Relaxed structures from a DFT study of N2O adsorbed on hydroxylated wurtzite ZnO(0001), with 5.6 bridging OH per nm²

They can include metastable forms and reference structures, such as a clean host or a free molecule. Learned potentials proposed many of the starting structures, and made any amorphous part.

A slab (H12N2O55Zn48), relaxed in r2SCAN+rVV10 with the first 54 atoms held:
117
Lattice="11.174 0 0 -5.587 9.677 0 0 0 29" pbc="T T F"
H 0.863 1.576 5
H 6.45 1.576 5
H 0.863 4.802 5
H 6.45 4.801 5
H 0.863 8.027 5
H 6.45 8.027 5
O 0.86 1.577 5.964
O 6.447 1.577 5.964
O 3.672 3.197 5.997
O 9.259 3.197 5.997
O 0.86 4.803 5.964
O 6.447 4.803 5.964
O -1.915 6.423 5.997
O 3.672 6.423 5.997
O 0.86 8.028 5.964
O 6.447 8.029 5.964
O -1.915 9.648 5.997
O 3.672 9.649 5.997
Zn 4.475 1.585 6.592
Zn 10.062 1.585 6.592
Zn 1.898 3.19 6.626
Zn 7.486 3.19 6.626
Zn -1.112 4.81 6.592
Zn 4.475 4.81 6.592
Zn -3.688 6.416 6.626
Zn 1.899 6.416 6.626
Zn -1.112 8.036 6.592
Zn 4.475 8.036 6.592
Zn -3.688 9.642 6.626
Zn 1.898 9.642 6.626
O 4.606 1.587 8.586
O 10.193 1.587 8.586
O 1.752 3.179 8.559
O 7.339 3.179 8.559
O -0.981 4.812 8.586
O 4.606 4.812 8.586
O 1.752 6.405 8.559
O 7.339 6.405 8.559
O -0.981 8.038 8.586
O 4.606 8.038 8.586
O -3.836 9.63 8.559
O 1.752 9.63 8.559
Zn 3.638 3.2 9.166
Zn 9.225 3.2 9.166
Zn -1.949 6.425 9.166
Zn 3.638 6.425 9.166
Zn -1.949 9.651 9.166
Zn 3.638 9.651 9.166
Zn 0.864 1.565 9.272
Zn 6.451 1.565 9.272
Zn 0.864 4.791 9.272
Zn 6.451 4.79 9.272
Zn 0.864 8.016 9.272
Zn 6.451 8.016 9.272
O 3.576 3.193 11.132
O 9.171 3.193 11.126
O -2.007 6.42 11.126
O 3.581 6.421 11.125
O -2.005 9.643 11.125
O 3.581 9.645 11.127
O 0.889 1.574 11.231
O 6.474 1.574 11.229
O 0.888 4.801 11.231
O 6.474 4.8 11.229
O 0.887 8.027 11.23
O 6.473 8.025 11.23
Zn 4.557 1.578 11.67
Zn 10.145 1.58 11.677
Zn -1.03 4.808 11.674
Zn 4.556 4.81 11.668
Zn -1.03 8.032 11.679
Zn 4.556 8.033 11.679
Zn 1.772 3.188 11.966
Zn 7.369 3.187 11.955
Zn 1.781 6.415 11.959
Zn 7.366 6.413 11.958
Zn -3.805 9.636 11.957
Zn 1.78 9.639 11.958
O 4.536 1.578 13.597
O 10.126 1.579 13.603
O -1.054 4.812 13.598
O 4.535 4.812 13.595
O -1.053 8.033 13.604
O 4.532 8.031 13.604
O 1.787 3.189 13.986
O 7.388 3.188 13.96
O 1.799 6.418 13.964
O 7.381 6.412 13.967
O -3.785 9.632 13.961
O 1.797 9.642 13.967
Zn 3.719 3.195 14.261
Zn 9.305 3.195 14.304
Zn -1.876 6.422 14.306
Zn 3.712 6.419 14.319
Zn -1.872 9.646 14.318
Zn 3.713 9.645 14.307
Zn 0.677 1.558 14.571
Zn 6.265 1.579 14.566
Zn 0.668 4.817 14.572
Zn 6.263 4.799 14.563
Zn 0.676 8.03 14.569
Zn 6.261 8.025 14.568
O -0.345 3.206 15.716
O 5.284 3.196 15.69
O -0.31 6.422 15.695
O 5.271 6.415 15.698
O 5.28 9.644 15.693
O -0.311 9.65 15.697
H 5.212 3.228 16.647
H -0.418 6.418 16.65
H 5.119 6.415 16.647
H -0.46 9.665 16.646
H 5.17 9.666 16.647
H -0.563 3.247 16.651
O 2.318 1.903 16.945
N 2.345 3.075 17.086
N 2.375 4.193 17.211

A slab (H12N2O55Zn48), relaxed in r2SCAN+rVV10 with the first 54 atoms held:
117
Lattice="11.174 0 0 -5.587 9.677 0 0 0 29" pbc="T T F"
H 0.863 1.576 5
H 6.45 1.576 5
H 0.863 4.802 5
H 6.45 4.801 5
H 0.863 8.027 5
H 6.45 8.027 5
O 0.86 1.577 5.964
O 6.447 1.577 5.964
O 3.672 3.197 5.997
O 9.259 3.197 5.997
O 0.86 4.803 5.964
O 6.447 4.803 5.964
O -1.915 6.423 5.997
O 3.672 6.423 5.997
O 0.86 8.028 5.964
O 6.447 8.029 5.964
O -1.915 9.648 5.997
O 3.672 9.649 5.997
Zn 4.475 1.585 6.592
Zn 10.062 1.585 6.592
Zn 1.898 3.19 6.626
Zn 7.486 3.19 6.626
Zn -1.112 4.81 6.592
Zn 4.475 4.81 6.592
Zn -3.688 6.416 6.626
Zn 1.899 6.416 6.626
Zn -1.112 8.036 6.592
Zn 4.475 8.036 6.592
Zn -3.688 9.642 6.626
Zn 1.898 9.642 6.626
O 4.606 1.587 8.586
O 10.193 1.587 8.586
O 1.752 3.179 8.559
O 7.339 3.179 8.559
O -0.981 4.812 8.586
O 4.606 4.812 8.586
O 1.752 6.405 8.559
O 7.339 6.405 8.559
O -0.981 8.038 8.586
O 4.606 8.038 8.586
O -3.836 9.63 8.559
O 1.752 9.63 8.559
Zn 3.638 3.2 9.166
Zn 9.225 3.2 9.166
Zn -1.949 6.425 9.166
Zn 3.638 6.425 9.166
Zn -1.949 9.651 9.166
Zn 3.638 9.651 9.166
Zn 0.864 1.565 9.272
Zn 6.451 1.565 9.272
Zn 0.864 4.791 9.272
Zn 6.451 4.79 9.272
Zn 0.864 8.016 9.272
Zn 6.451 8.016 9.272
O 3.581 3.196 11.125
O 9.167 3.195 11.127
O -2.005 6.417 11.125
O 3.581 6.419 11.127
O -2.01 9.644 11.131
O 3.584 9.644 11.126
O 0.888 1.575 11.231
O 6.475 1.574 11.229
O 0.887 4.801 11.23
O 6.473 4.799 11.23
O 0.888 8.025 11.229
O 6.476 8.025 11.231
Zn 4.557 1.584 11.667
Zn 10.144 1.583 11.674
Zn -1.03 4.806 11.679
Zn 4.556 4.807 11.679
Zn -1.03 8.029 11.67
Zn 4.558 8.031 11.677
Zn 1.781 3.189 11.958
Zn 7.367 3.188 11.958
Zn 1.78 6.413 11.959
Zn 7.369 6.41 11.957
Zn -3.815 9.639 11.966
Zn 1.782 9.638 11.955
O 4.536 1.586 13.594
O 10.12 1.586 13.598
O -1.053 4.808 13.605
O 4.533 4.804 13.605
O -1.05 8.029 13.597
O 4.539 8.03 13.603
O 1.8 3.192 13.964
O 7.381 3.187 13.968
O 1.797 6.415 13.967
O 7.389 6.406 13.962
O -3.8 9.641 13.985
O 1.802 9.639 13.96
Zn 3.713 3.192 14.319
Zn 9.298 3.196 14.307
Zn -1.872 6.42 14.318
Zn 3.714 6.418 14.307
Zn -1.868 9.647 14.26
Zn 3.718 9.646 14.303
Zn 0.669 1.592 14.571
Zn 6.264 1.573 14.563
Zn 0.676 4.804 14.569
Zn 6.261 4.799 14.569
Zn 0.678 8.03 14.567
Zn 6.264 8.008 14.571
O -0.309 3.196 15.695
O 5.271 3.187 15.699
O -0.312 6.425 15.698
O 5.279 6.418 15.694
O -0.303 9.646 15.69
O 5.243 9.656 15.716
H 5.211 0.003 16.647
H 5.119 3.185 16.648
H -0.46 6.442 16.647
H 5.168 6.439 16.648
H 10.614 0.016 16.651
H -0.416 3.192 16.65
O -3.275 8.347 16.945
N -3.241 9.519 17.077
N 2.38 0.961 17.195
